Relaxed structures from a DFT study of Ta substituting for Ni at the Σ5 (310)[001] symmetric tilt grain boundary in CsCl-type NiAl

They can include metastable forms and reference structures, such as a clean host or a free molecule. Learned potentials proposed many of the starting structures, and made any amorphous part.

A slab (Al84Ni83Ta, net moment 1.6 μB), relaxed in r2SCAN with the first 24 atoms held:
168
Lattice="8.5913 0 0 0 9.056 0 0 0 38.56" pbc="T T F"
Al 1.433 8.987 15.665
Al 4.297 8.987 15.665
Al 7.16 8.987 15.665
Al 1.433 2.622 16.239
Al 4.297 2.622 16.239
Al 7.16 2.622 16.239
Ni 0.001 7.125 16.329
Ni 2.865 7.125 16.329
Ni 5.728 7.125 16.329
Ni 0.001 0.925 17.533
Ni 2.865 0.925 17.533
Ni 5.728 0.925 17.533
Al 1.433 5.325 17.505
Al 4.297 5.325 17.505
Al 7.16 5.325 17.505
Ni 0.001 7.131 18.692
Ni 2.865 7.131 18.692
Ni 5.728 7.131 18.692
Al 1.433 2.632 18.786
Al 4.297 2.632 18.786
Al 7.16 2.632 18.786
Al 1.433 8.985 19.389
Al 4.297 8.985 19.389
Al 7.16 8.985 19.389
Ta 0.001 4.872 6.251
Al 1.428 8.82 6.487
Al 4.299 8.793 6.49
Al 7.167 8.819 6.486
Ni 2.631 4.557 6.622
Ni 5.967 4.558 6.624
Al 1.396 2.658 7.212
Al 7.2 2.657 7.211
Al 4.298 2.76 7.193
Ni 0.002 7.114 7.346
Ni 2.83 7.114 7.376
Ni 5.765 7.113 7.376
Ni 2.88 0.864 8.101
Ni 5.717 0.865 8.101
Ni 0.002 0.828 8.164
Al 4.298 5.36 8.237
Al 1.431 5.381 8.441
Al 7.165 5.382 8.442
Al 4.298 8.061 9.14
Ni 0.003 3.491 9.163
Ni 2.886 3.5 9.182
Ni 5.71 3.5 9.182
Al 1.447 8.077 9.171
Al 7.149 8.077 9.171
Al 1.447 1.691 10.007
Al 4.298 1.681 10.001
Al 7.149 1.691 10.007
Ni 0.002 6.312 10.214
Ni 2.891 6.284 10.157
Ni 5.704 6.284 10.158
Al 1.434 4.431 10.992
Al 4.298 4.43 10.97
Al 7.161 4.431 10.993
Ni 0.002 8.957 10.985
Ni 2.877 8.959 10.991
Ni 5.718 8.959 10.991
Ni 0.002 2.592 11.809
Ni 2.869 2.597 11.829
Ni 5.726 2.597 11.83
Al 1.447 7.186 11.95
Al 4.297 7.184 11.949
Al 7.148 7.186 11.95
Al 1.434 0.807 12.771
Al 4.297 0.808 12.778
Al 7.161 0.808 12.771
Ni 2.869 5.348 12.794
Ni 5.725 5.348 12.794
Ni 0.002 5.36 12.806
Al 1.431 3.534 13.656
Al 4.297 3.534 13.658
Al 7.164 3.534 13.655
Ni 0.002 8.099 13.779
Ni 2.867 8.101 13.784
Ni 5.728 8.101 13.784
Ni 0.001 1.688 14.533
Ni 2.862 1.692 14.534
Ni 5.731 1.693 14.533
Al 1.435 6.257 14.607
Al 4.297 6.257 14.605
Al 7.159 6.257 14.606
Ni 0.001 4.484 15.496
Ni 2.866 4.483 15.5
Ni 5.728 4.482 15.5
Ni 0.001 4.506 19.5
Ni 2.865 4.506 19.498
Ni 5.729 4.506 19.498
Al 1.433 6.27 20.427
Al 4.297 6.27 20.427
Al 7.161 6.27 20.427
Ni 0.001 1.698 20.486
Ni 2.865 1.698 20.488
Ni 5.728 1.698 20.488
Al 1.434 3.562 21.346
Al 4.297 3.563 21.345
Al 7.161 3.562 21.346
Ni 0.002 8.091 21.275
Ni 2.865 8.091 21.274
Ni 5.729 8.091 21.274
Ni 0.002 5.37 22.234
Ni 2.866 5.371 22.235
Ni 5.73 5.371 22.235
Al 1.433 0.814 22.254
Al 4.297 0.814 22.254
Al 7.161 0.814 22.254
Ni 0.002 2.644 23.15
Ni 2.866 2.645 23.149
Ni 5.73 2.644 23.15
Al 1.434 7.18 23.13
Al 4.298 7.18 23.13
Al 7.162 7.18 23.131
Al 1.434 4.463 24.048
Al 4.298 4.463 24.048
Al 7.162 4.463 24.048
Ni 0.003 8.975 24.059
Ni 2.866 8.974 24.059
Ni 5.73 8.974 24.059
Al 1.435 1.743 24.945
Al 4.299 1.742 24.945
Al 7.162 1.743 24.945
Ni 0.003 6.265 24.961
Ni 2.867 6.265 24.961
Ni 5.73 6.265 24.961
Ni 0.003 3.556 25.851
Ni 2.867 3.556 25.85
Ni 5.731 3.556 25.85
Al 1.435 8.072 25.861
Al 4.299 8.072 25.861
Al 7.163 8.072 25.861
Ni 0.003 0.859 26.746
Ni 2.867 0.859 26.746
Ni 5.731 0.859 26.746
Al 1.435 5.347 26.796
Al 4.299 5.347 26.796
Al 7.163 5.347 26.795
Al 1.436 2.677 27.666
Al 4.3 2.677 27.666
Al 7.163 2.677 27.666
Ni 0.004 7.142 27.661
Ni 2.868 7.142 27.661
Ni 5.731 7.143 27.661
Al 1.436 8.982 28.52
Al 4.299 8.982 28.52
Al 7.163 8.982 28.519
Ni 0.004 4.466 28.675
Ni 2.868 4.466 28.676
Ni 5.731 4.466 28.675
Ni 0.004 1.723 29.398
Ni 2.868 1.724 29.398
Ni 5.731 1.724 29.398
Al 1.436 6.288 29.569
Al 4.3 6.288 29.569
Al 7.163 6.288 29.569
Ni 0.004 8.128 30.229
Ni 2.868 8.128 30.229
Ni 5.731 8.128 30.229
Al 1.436 3.506 30.441
Al 4.3 3.506 30.441
Al 7.163 3.506 30.441
Al 1.436 0.706 31.291
Al 4.3 0.706 31.291
Al 7.164 0.706 31.291
Ni 0.004 2.457 32.028
Ni 2.868 2.457 32.028
Ni 5.732 2.456 32.028

A slab (Al84Ni83Ta, net moment 1.6 μB), relaxed in r2SCAN with the first 24 atoms held:
168
Lattice="8.5913 0 0 0 9.056 0 0 0 38.56" pbc="T T F"
Al 1.433 8.987 15.665
Al 4.297 8.987 15.665
Al 7.16 8.987 15.665
Al 1.433 2.622 16.239
Al 4.297 2.622 16.239
Al 7.16 2.622 16.239
Ni 0.001 7.125 16.329
Ni 2.865 7.125 16.329
Ni 5.728 7.125 16.329
Ni 0.001 0.925 17.533
Ni 2.865 0.925 17.533
Ni 5.728 0.925 17.533
Al 1.433 5.325 17.505
Al 4.297 5.325 17.505
Al 7.16 5.325 17.505
Ni 0.001 7.131 18.692
Ni 2.865 7.131 18.692
Ni 5.728 7.131 18.692
Al 1.433 2.632 18.786
Al 4.297 2.632 18.786
Al 7.16 2.632 18.786
Al 1.433 8.985 19.389
Al 4.297 8.985 19.389
Al 7.16 8.985 19.389
Al 1.575 8.755 6.338
Al 7.022 8.755 6.339
Al 4.297 8.825 6.407
Ni 0.001 4.615 6.605
Ni 2.963 4.721 6.572
Ni 5.634 4.721 6.573
Al 1.606 2.864 7.021
Al 6.99 2.862 7.022
Al 4.298 2.797 7.185
Ni 0.002 7.154 7.34
Ni 2.917 7.12 7.377
Ni 5.679 7.122 7.377
Ta 0.003 1.003 7.972
Ni 2.926 0.916 8.092
Ni 5.669 0.915 8.092
Al 1.44 5.385 8.294
Al 7.155 5.385 8.295
Al 4.298 5.372 8.387
Ni 0.001 3.499 9.141
Al 1.47 8.072 9.129
Al 7.126 8.073 9.129
Ni 2.865 3.503 9.191
Ni 5.731 3.5 9.19
Al 4.298 8.099 9.156
Al 4.297 1.696 10.027
Al 1.489 1.707 10.08
Al 7.107 1.706 10.079
Ni 0.002 6.25 10.125
Ni 2.849 6.291 10.136
Ni 5.746 6.292 10.138
Ni 0.003 8.969 10.908
Al 1.434 4.437 10.968
Al 4.298 4.441 10.983
Al 7.161 4.436 10.968
Ni 2.889 8.94 11.024
Ni 5.706 8.941 11.025
Ni 0.002 2.629 11.862
Ni 2.873 2.611 11.855
Ni 5.722 2.61 11.855
Al 1.42 7.182 11.925
Al 4.297 7.16 11.936
Al 7.175 7.183 11.925
Al 1.424 0.805 12.772
Al 4.297 0.809 12.793
Al 7.171 0.806 12.771
Ni 0.001 5.343 12.789
Ni 2.854 5.357 12.789
Ni 5.741 5.356 12.789
Al 1.437 3.542 13.669
Al 4.297 3.549 13.67
Al 7.158 3.542 13.669
Ni 0.001 8.101 13.769
Ni 2.861 8.095 13.771
Ni 5.734 8.095 13.771
Ni 0.001 1.694 14.542
Ni 2.86 1.693 14.535
Ni 5.734 1.693 14.535
Al 1.43 6.261 14.6
Al 4.297 6.259 14.6
Al 7.164 6.26 14.6
Ni 0.001 4.484 15.505
Ni 2.865 4.492 15.51
Ni 5.729 4.491 15.509
Ni 0.001 4.507 19.499
Ni 2.865 4.506 19.5
Ni 5.729 4.506 19.5
Al 1.433 6.271 20.427
Al 4.297 6.271 20.427
Al 7.161 6.271 20.427
Ni 0.001 1.698 20.487
Ni 2.865 1.699 20.488
Ni 5.728 1.699 20.489
Al 1.433 3.563 21.346
Al 4.297 3.563 21.346
Al 7.161 3.563 21.346
Ni 0.002 8.091 21.276
Ni 2.866 8.091 21.275
Ni 5.729 8.091 21.275
Ni 0.002 5.372 22.235
Ni 2.866 5.371 22.235
Ni 5.729 5.371 22.235
Al 1.433 0.815 22.254
Al 4.297 0.814 22.255
Al 7.161 0.815 22.254
Ni 2.866 2.644 23.149
Ni 5.73 2.645 23.149
Al 1.434 7.181 23.131
Al 4.298 7.181 23.131
Al 7.162 7.181 23.131
Ni 0.002 2.645 23.15
Al 1.434 4.464 24.048
Al 4.298 4.463 24.049
Al 7.162 4.464 24.048
Ni 0.003 8.976 24.059
Ni 2.866 8.975 24.059
Ni 5.731 8.975 24.059
Al 1.435 1.743 24.945
Al 4.299 1.743 24.945
Al 7.162 1.743 24.945
Ni 0.003 6.265 24.962
Ni 2.867 6.265 24.961
Ni 5.73 6.265 24.961
Ni 0.003 3.556 25.851
Ni 2.867 3.556 25.85
Ni 5.731 3.556 25.85
Al 1.435 8.072 25.861
Al 4.299 8.072 25.861
Al 7.163 8.072 25.861
Ni 0.003 0.859 26.746
Ni 2.867 0.859 26.746
Ni 5.731 0.859 26.746
Al 1.435 5.347 26.796
Al 4.299 5.347 26.796
Al 7.163 5.347 26.796
Al 1.436 2.677 27.666
Al 4.3 2.677 27.666
Al 7.163 2.677 27.666
Ni 0.004 7.143 27.661
Ni 2.868 7.143 27.661
Ni 5.731 7.143 27.661
Al 1.436 8.982 28.519
Al 4.3 8.982 28.52
Al 7.163 8.982 28.519
Ni 0.004 4.466 28.675
Ni 2.868 4.467 28.676
Ni 5.731 4.466 28.676
Ni 0.004 1.724 29.398
Ni 2.868 1.724 29.398
Ni 5.731 1.724 29.398
Al 1.436 6.288 29.569
Al 4.3 6.288 29.569
Al 7.163 6.288 29.569
Ni 0.004 8.128 30.229
Ni 2.867 8.128 30.229
Ni 5.732 8.128 30.229
Al 1.436 3.506 30.442
Al 4.3 3.506 30.441
Al 7.163 3.506 30.441
Al 1.436 0.706 31.291
Al 4.3 0.706 31.291
Al 7.164 0.706 31.291
Ni 0.004 2.457 32.028
Ni 2.868 2.456 32.028
Ni 5.732 2.456 32.028

A slab (Al84Ni83Ta, net moment 0.8 μB), relaxed in r2SCAN with the first 24 atoms held:
168
Lattice="8.5913 0 0 0 9.056 0 0 0 38.56" pbc="T T F"
Al 1.433 8.987 15.665
Al 4.297 8.987 15.665
Al 7.16 8.987 15.665
Al 1.433 2.622 16.239
Al 4.297 2.622 16.239
Al 7.16 2.622 16.239
Ni 0.001 7.125 16.329
Ni 2.865 7.125 16.329
Ni 5.728 7.125 16.329
Ni 0.001 0.925 17.533
Ni 2.865 0.925 17.533
Ni 5.728 0.925 17.533
Al 1.433 5.325 17.505
Al 4.297 5.325 17.505
Al 7.16 5.325 17.505
Ni 0.001 7.131 18.692
Ni 2.865 7.131 18.692
Ni 5.728 7.131 18.692
Al 1.433 2.632 18.786
Al 4.297 2.632 18.786
Al 7.16 2.632 18.786
Al 1.433 8.985 19.389
Al 4.297 8.985 19.389
Al 7.16 8.985 19.389
Al 1.434 8.825 6.5
Al 4.298 8.825 6.5
Al 7.162 8.825 6.5
Ni 0.002 4.574 6.643
Ni 2.865 4.575 6.643
Ni 5.729 4.575 6.643
Al 1.434 2.725 7.248
Al 4.298 2.725 7.248
Al 7.161 2.725 7.248
Ni 0.002 7.136 7.399
Ni 2.866 7.136 7.399
Ni 5.73 7.136 7.399
Ni 0.002 0.877 8.125
Ni 2.866 0.877 8.125
Ni 5.73 0.877 8.125
Al 1.434 5.374 8.338
Al 4.298 5.374 8.338
Al 7.161 5.374 8.338
Ni 0.002 3.506 9.208
Ni 2.866 3.506 9.208
Ni 5.729 3.506 9.208
Al 1.434 8.079 9.167
Al 4.298 8.079 9.167
Al 7.162 8.079 9.167
Al 1.434 1.692 10.019
Al 4.298 1.692 10.019
Al 7.162 1.692 10.019
Ni 0.002 6.284 10.15
Ni 2.866 6.283 10.15
Ni 5.729 6.283 10.15
Al 1.434 4.437 10.986
Al 4.298 4.437 10.986
Al 7.161 4.437 10.986
Ni 0.002 8.958 10.995
Ni 2.866 8.957 10.995
Ni 5.729 8.957 10.995
Ni 0.002 2.599 11.844
Ni 2.866 2.599 11.844
Ni 5.73 2.599 11.844
Al 1.434 7.18 11.936
Al 4.297 7.179 11.936
Al 7.161 7.179 11.936
Al 1.433 0.805 12.777
Al 4.297 0.805 12.777
Al 7.161 0.805 12.777
Ni 0.002 5.354 12.795
Ni 2.865 5.354 12.795
Ni 5.729 5.354 12.795
Al 1.434 3.539 13.663
Al 4.298 3.539 13.664
Al 7.161 3.539 13.663
Ni 0.002 8.096 13.778
Ni 2.866 8.096 13.777
Ni 5.73 8.096 13.777
Ni 0.001 1.693 14.533
Ni 2.865 1.692 14.533
Ni 5.729 1.692 14.532
Al 1.433 6.258 14.605
Al 4.297 6.258 14.604
Al 7.161 6.258 14.604
Ni 0.001 4.485 15.503
Ni 2.865 4.486 15.505
Ni 5.729 4.486 15.505
Ni 0.002 4.505 19.497
Ni 2.866 4.506 19.502
Ni 5.728 4.506 19.502
Al 1.433 6.27 20.426
Al 4.297 6.271 20.427
Al 7.161 6.27 20.426
Ni 0.001 1.698 20.488
Ni 2.866 1.697 20.488
Ni 5.727 1.697 20.488
Al 1.434 3.561 21.346
Al 4.297 3.561 21.348
Al 7.161 3.561 21.346
Ni 0.001 8.091 21.273
Ni 2.865 8.092 21.274
Ni 5.729 8.092 21.275
Ni 0.002 5.368 22.228
Ni 2.865 5.372 22.234
Ni 5.731 5.372 22.234
Al 1.434 0.815 22.254
Al 4.297 0.815 22.259
Al 7.16 0.814 22.254
Al 1.431 7.181 23.128
Al 4.298 7.183 23.127
Al 7.165 7.181 23.128
Ni 0.003 2.642 23.155
Ni 2.867 2.645 23.155
Ni 5.73 2.644 23.155
Al 1.431 4.466 24.045
Al 4.298 4.463 24.049
Al 7.166 4.465 24.045
Ni 0.003 8.974 24.053
Ni 2.862 8.974 24.064
Ni 5.735 8.973 24.064
Al 1.435 1.738 24.95
Al 7.162 1.739 24.949
Ni 2.861 6.271 24.947
Ni 5.737 6.271 24.947
Al 4.298 1.74 24.952
Ni 0.002 6.271 24.968
Ni 2.853 3.559 25.849
Ni 5.744 3.559 25.848
Ni 0.003 3.552 25.851
Al 1.425 8.07 25.874
Al 4.299 8.072 25.858
Al 7.173 8.07 25.874
Ni 0.003 0.865 26.75
Ni 2.858 0.84 26.755
Ni 5.739 0.839 26.756
Al 1.429 5.355 26.786
Al 4.299 5.354 26.766
Al 7.17 5.356 26.787
Al 4.299 2.667 27.628
Al 1.423 2.663 27.676
Al 7.175 2.663 27.677
Ni 0.005 7.143 27.733
Ni 2.875 7.147 27.655
Ni 5.724 7.147 27.655
Al 1.431 8.988 28.55
Al 4.299 8.971 28.545
Al 7.168 8.988 28.549
Ni 2.875 4.458 28.614
Ni 5.724 4.46 28.614
Ni 0.004 4.434 28.657
Ni 2.893 1.742 29.367
Ni 5.705 1.741 29.366
Ni 0.005 1.705 29.494
Al 1.509 6.226 29.549
Al 7.091 6.226 29.55
Al 4.3 6.321 29.558
Ni 2.849 8.157 30.301
Ni 5.75 8.158 30.3
Al 4.3 3.57 30.371
Al 1.462 3.53 30.458
Al 7.137 3.529 30.456
Ta 0.004 8.058 30.697
Al 4.3 0.803 31.287
Al 1.627 0.903 31.43
Al 6.971 0.904 31.43
Ni 0.004 2.498 32.02
Ni 3.009 2.658 32.092
Ni 5.59 2.66 32.091

A slab (Al84Ni83Ta, net moment 1.8 μB), relaxed in r2SCAN with the first 24 atoms held:
168
Lattice="8.5913 0 0 0 9.056 0 0 0 38.56" pbc="T T F"
Al 1.433 8.987 15.665
Al 4.297 8.987 15.665
Al 7.16 8.987 15.665
Al 1.433 2.622 16.239
Al 4.297 2.622 16.239
Al 7.16 2.622 16.239
Ni 0.001 7.125 16.329
Ni 2.865 7.125 16.329
Ni 5.728 7.125 16.329
Ni 0.001 0.925 17.533
Ni 2.865 0.925 17.533
Ni 5.728 0.925 17.533
Al 1.433 5.325 17.505
Al 4.297 5.325 17.505
Al 7.16 5.325 17.505
Ni 0.001 7.131 18.692
Ni 2.865 7.131 18.692
Ni 5.728 7.131 18.692
Al 1.433 2.632 18.786
Al 4.297 2.632 18.786
Al 7.16 2.632 18.786
Al 1.433 8.985 19.389
Al 4.297 8.985 19.389
Al 7.16 8.985 19.389
Ta 7.162 6.191 5.644
Al 4.279 8.85 6.496
Al 1.454 8.851 6.495
Al 7.163 8.87 6.451
Ni 2.866 4.513 6.631
Ni 5.761 4.559 6.643
Ni 8.563 4.558 6.643
Al 1.43 2.68 7.245
Al 4.302 2.681 7.245
Al 7.162 2.681 7.26
Ni 0.098 7.076 7.295
Ni 5.638 7.077 7.296
Ni 2.866 7.149 7.422
Ni 0.002 0.844 8.135
Ni 5.731 0.844 8.135
Ni 2.866 0.871 8.148
Al 1.452 5.355 8.335
Al 4.281 5.356 8.335
Al 7.162 5.378 8.384
Al 7.162 8.053 9.122
Ni 0.009 3.52 9.212
Ni 2.866 3.492 9.206
Ni 5.723 3.52 9.211
Al 1.445 8.077 9.184
Al 4.287 8.077 9.184
Al 1.43 1.688 10.022
Al 4.302 1.688 10.022
Al 7.162 1.693 10.013
Ni 0.011 6.278 10.163
Ni 2.865 6.272 10.155
Ni 5.72 6.279 10.163
Al 1.436 4.433 10.992
Al 4.295 4.433 10.992
Al 7.161 4.438 11
Ni 2.865 8.959 11.004
Ni 5.741 8.951 10.972
Ni 8.582 8.95 10.972
Ni 0.001 2.604 11.833
Ni 2.865 2.596 11.839
Ni 5.731 2.604 11.833
Al 1.437 7.184 11.943
Al 4.295 7.184 11.943
Al 7.161 7.179 11.936
Al 1.427 0.804 12.773
Al 4.304 0.804 12.774
Al 7.161 0.806 12.769
Ni 2.865 5.349 12.796
Ni 0.004 5.36 12.799
Ni 5.727 5.359 12.798
Al 1.432 3.537 13.664
Al 4.298 3.537 13.663
Al 7.161 3.538 13.663
Ni 2.865 8.102 13.778
Ni 5.733 8.097 13.779
Ni 8.589 8.096 13.778
Ni 0 1.69 14.532
Ni 2.865 1.694 14.531
Ni 5.73 1.691 14.532
Al 1.435 6.26 14.606
Al 4.295 6.26 14.605
Al 7.16 6.258 14.608
Ni 0.002 4.487 15.502
Ni 2.865 4.484 15.505
Ni 5.728 4.486 15.499
Ni 0.001 4.507 19.501
Ni 2.866 4.505 19.499
Ni 5.729 4.506 19.5
Al 1.434 6.269 20.428
Al 4.297 6.27 20.427
Al 7.16 6.27 20.428
Ni 0.001 1.7 20.488
Ni 2.865 1.699 20.487
Ni 5.728 1.699 20.488
Al 1.435 3.563 21.347
Al 4.297 3.561 21.348
Al 7.16 3.563 21.348
Ni 0.001 8.089 21.271
Ni 2.866 8.092 21.272
Ni 5.729 8.092 21.273
Ni 0.003 5.372 22.242
Ni 2.869 5.37 22.238
Ni 5.727 5.37 22.236
Al 1.432 0.814 22.252
Al 4.297 0.815 22.254
Al 7.163 0.814 22.253
Ni 0.003 2.643 23.148
Al 1.437 7.182 23.127
Al 4.298 7.183 23.129
Al 7.16 7.182 23.128
Ni 2.866 2.639 23.154
Ni 5.73 2.639 23.155
Al 1.437 4.461 24.047
Al 7.159 4.461 24.047
Al 4.298 4.46 24.051
Ni 0.003 8.973 24.057
Ni 2.862 8.98 24.055
Ni 5.734 8.98 24.055
Al 1.425 1.738 24.952
Al 4.298 1.737 24.956
Al 7.173 1.739 24.951
Ni 0.003 6.263 24.951
Ni 2.869 6.266 24.96
Ni 5.728 6.266 24.959
Ni 0.003 3.559 25.838
Al 4.3 8.083 25.846
Ni 2.861 3.549 25.852
Ni 5.736 3.548 25.852
Al 1.435 8.072 25.857
Al 7.163 8.072 25.857
Ni 0.003 0.841 26.788
Ni 2.836 0.861 26.754
Ni 5.762 0.862 26.753
Al 1.44 5.345 26.792
Al 4.3 5.341 26.793
Al 7.158 5.345 26.791
Ni 0.004 7.129 27.636
Ni 2.881 7.153 27.64
Ni 5.719 7.153 27.641
Al 1.422 2.694 27.672
Al 4.3 2.666 27.664
Al 7.178 2.694 27.672
Al 4.3 9.009 28.468
Al 1.399 8.94 28.57
Al 7.2 8.94 28.57
Ni 2.876 4.446 28.674
Ni 5.725 4.445 28.673
Ni 0.003 4.556 28.73
Ni 0.004 1.742 29.393
Ni 2.848 1.708 29.392
Ni 5.752 1.709 29.392
Al 1.464 6.346 29.535
Al 7.136 6.346 29.536
Al 4.3 6.241 29.573
Ni 2.956 8.121 30.185
Ni 5.644 8.122 30.185
Al 1.423 3.531 30.449
Al 4.3 3.458 30.451
Al 7.177 3.532 30.45
Al 1.442 0.594 31.213
Al 7.158 0.595 31.213
Al 4.3 0.693 31.305
Ni 0.005 2.301 31.951
Ni 2.805 2.401 32
Ni 5.794 2.402 32
